Relaxed point defects in LuGe2 (I41/amd)

Each is one defect in a periodic cell, named by the atoms that it adds and removes. Nearby atoms may have rearranged, and its site needn't be the most stable one. Unless it was free, the lattice is the bulk crystal's, which may come from another functional.

One Lu vacancy (Ge72Lu35), relaxed in r2SCAN:
107
Lattice="11.6658 0 0 0 11.6658 0 -17.4987 -17.4987 15.8282" pbc="T T T"
Ge 0 0.972 0.823
Ge 3.864 0.972 0.791
Ge 7.802 0.972 0.791
Ge 0 4.864 0.807
Ge 0 8.746 0.807
Ge 4.047 4.919 0.915
Ge 7.619 4.919 0.915
Ge 4.047 8.692 0.915
Ge 7.619 8.692 0.915
Lu 1.961 -0.999 1.663
Lu 9.705 -0.999 1.663
Lu 5.833 -0.893 1.67
Lu 5.833 2.837 1.67
Lu 1.961 2.944 1.663
Lu 9.705 2.944 1.663
Lu 1.963 6.805 1.653
Lu 9.703 6.805 1.653
Ge 5.833 -2.96 3.799
Ge 5.833 4.904 3.799
Ge -1.949 -2.92 3.937
Ge 1.949 -2.92 3.937
Ge 0 -0.976 3.949
Ge -1.946 0.972 3.934
Ge 1.946 0.972 3.934
Ge 0 2.92 3.949
Ge -1.949 4.864 3.937
Ge 1.949 4.864 3.937
Ge 0 6.805 3.942
Ge -3.884 -0.968 3.96
Ge 3.884 -0.968 3.96
Ge 5.833 0.972 3.959
Ge -3.884 2.912 3.96
Ge 3.884 2.912 3.96
Ge -3.874 6.805 3.982
Ge 3.874 6.805 3.982
Lu -3.879 -6.797 6.232
Lu 0 -6.799 6.238
Lu 3.879 -6.797 6.232
Lu -3.879 -2.925 6.232
Lu 0 -2.922 6.238
Lu 3.879 -2.925 6.232
Lu -3.89 0.972 6.247
Lu 0 0.972 6.229
Lu 3.89 0.972 6.247
Ge -5.833 -4.861 7.064
Ge -1.942 -4.861 7.111
Ge 1.942 -4.861 7.111
Ge -5.833 -0.988 7.06
Ge -1.942 -0.977 7.087
Ge 1.942 -0.977 7.087
Ge -5.833 2.932 7.06
Ge -1.942 2.921 7.087
Ge 1.942 2.921 7.087
Ge -7.77 -8.744 8.709
Ge -3.896 -8.744 8.709
Ge 0 -8.747 8.725
Ge -7.769 -4.861 8.721
Ge -3.897 -4.861 8.721
Ge -7.77 -0.977 8.709
Ge -3.896 -0.977 8.709
Ge 0 -0.974 8.725
Ge 0 -4.861 8.755
Lu -9.716 -6.807 9.581
Lu -5.833 -6.803 9.587
Lu -1.95 -6.807 9.581
Lu -9.716 -2.915 9.581
Lu -5.833 -2.919 9.587
Lu -1.95 -2.915 9.581
Lu -9.719 0.972 9.571
Lu -5.833 0.972 9.576
Lu -1.946 0.972 9.571
Ge -9.722 -12.635 11.87
Ge -5.833 -12.633 11.881
Ge -1.944 -12.635 11.87
Ge -11.666 -10.694 11.866
Ge -7.776 -10.694 11.866
Ge -3.89 -10.694 11.866
Ge -9.722 -8.752 11.87
Ge -5.833 -8.755 11.881
Ge -1.944 -8.752 11.87
Ge -11.666 -6.799 11.873
Ge -7.78 -6.812 11.881
Ge -3.886 -6.812 11.881
Ge -9.722 -4.861 11.87
Ge -5.833 -4.861 11.878
Ge -1.943 -4.861 11.87
Ge -11.666 -2.923 11.873
Ge -7.78 -2.91 11.881
Ge -3.886 -2.91 11.881
Lu -15.537 -12.623 14.17
Lu -11.666 -12.632 14.155
Lu -7.794 -12.623 14.17
Lu -15.537 -8.764 14.17
Lu -11.666 -8.756 14.155
Lu -7.794 -8.764 14.17
Lu -15.549 -4.861 14.161
Lu -11.666 -4.861 14.167
Lu -7.782 -4.861 14.161
Ge -5.833 -14.583 15.002
Ge -5.833 -10.694 15.005
Ge -5.833 -6.805 15.002
Ge -13.607 -14.545 15.057
Ge -9.725 -14.545 15.057
Ge -13.571 -10.694 15.108
Ge -9.761 -10.694 15.108
Ge -13.607 -6.842 15.057
Ge -9.725 -6.842 15.057

One Ge vacancy (Ge71Lu36), relaxed in r2SCAN:
107
Lattice="11.6658 0 0 0 11.6658 0 -17.4987 -17.4987 15.8282" pbc="T T T"
Ge 0 0.972 0.812
Ge 3.894 0.972 0.836
Ge 7.772 0.972 0.836
Ge 0 4.856 0.842
Ge 3.899 4.869 0.793
Ge 7.767 4.869 0.793
Ge 3.899 8.741 0.793
Ge 7.767 8.741 0.793
Ge 0 8.754 0.842
Lu 1.95 -0.974 1.669
Lu 5.833 -0.979 1.678
Lu 9.716 -0.974 1.669
Lu 1.95 2.918 1.669
Lu 5.833 2.924 1.678
Lu 9.716 2.918 1.669
Lu 1.96 6.805 1.659
Lu 5.833 6.805 1.667
Lu 9.705 6.805 1.659
Ge -1.943 -2.918 3.957
Ge 1.943 -2.918 3.957
Ge 5.833 -2.921 3.952
Ge -3.885 -0.975 3.957
Ge 0 -0.971 3.959
Ge 3.885 -0.975 3.957
Ge -1.94 0.972 3.962
Ge 1.94 0.972 3.962
Ge 5.833 0.972 3.957
Ge -3.885 2.92 3.957
Ge 0 2.916 3.959
Ge 3.885 2.92 3.957
Ge -1.943 4.862 3.957
Ge 1.943 4.862 3.957
Ge 5.833 4.865 3.952
Ge -3.889 6.805 3.955
Ge 0 6.805 3.957
Ge 3.889 6.805 3.955
Lu -3.887 -6.811 6.245
Lu 3.887 -6.811 6.245
Lu -3.887 -2.911 6.245
Lu 3.887 -2.911 6.245
Lu -3.882 0.972 6.237
Lu 0 0.972 6.247
Lu 3.882 0.972 6.237
Lu 0 -6.821 6.255
Lu 0 -2.9 6.255
Ge -5.833 -4.861 7.102
Ge -1.949 -4.861 7.072
Ge 1.949 -4.861 7.072
Ge -5.833 -0.967 7.078
Ge -1.936 -0.962 7.121
Ge 1.936 -0.962 7.121
Ge -5.833 2.912 7.078
Ge -1.936 2.906 7.121
Ge 1.936 2.906 7.121
Ge -7.767 -8.744 8.72
Ge -3.899 -8.744 8.72
Ge -7.782 -4.861 8.732
Ge -3.884 -4.861 8.732
Ge 0 -4.861 8.69
Ge -7.767 -0.978 8.72
Ge -3.899 -0.978 8.72
Ge 0 -8.783 8.789
Ge 0 -0.938 8.789
Lu -9.733 -6.8 9.562
Lu -5.833 -6.794 9.588
Lu -1.933 -6.8 9.562
Lu -9.733 -2.921 9.562
Lu -5.833 -2.927 9.588
Lu -1.933 -2.921 9.562
Lu -9.664 0.972 9.606
Lu -5.833 0.972 9.588
Lu -2.002 0.972 9.606
Ge -11.666 -6.819 11.842
Ge -11.666 -2.903 11.842
Ge -9.666 -12.693 11.871
Ge -2 -12.693 11.871
Ge -5.833 -12.648 11.877
Ge -7.791 -10.694 11.9
Ge -3.875 -10.694 11.9
Ge -9.666 -8.694 11.871
Ge -5.833 -8.74 11.877
Ge -2 -8.694 11.871
Ge -7.817 -6.845 11.871
Ge -3.849 -6.845 11.871
Ge -9.712 -4.861 11.865
Ge -5.833 -4.861 11.871
Ge -1.954 -4.861 11.865
Ge -7.817 -2.877 11.871
Ge -3.849 -2.877 11.871
Lu -11.666 -12.696 14.137
Lu -11.666 -8.692 14.137
Lu -15.559 -12.626 14.18
Lu -7.772 -12.626 14.18
Lu -15.559 -8.761 14.18
Lu -7.772 -8.761 14.18
Lu -15.565 -4.861 14.155
Lu -11.666 -4.861 14.154
Lu -7.766 -4.861 14.155
Ge -13.616 -14.593 15.022
Ge -9.716 -14.593 15.022
Ge -5.833 -14.578 15.01
Ge -13.576 -10.694 14.953
Ge -9.755 -10.694 14.953
Ge -13.616 -6.795 15.022
Ge -9.716 -6.795 15.022
Ge -5.833 -6.81 15.01
Ge -5.833 -10.694 15.052
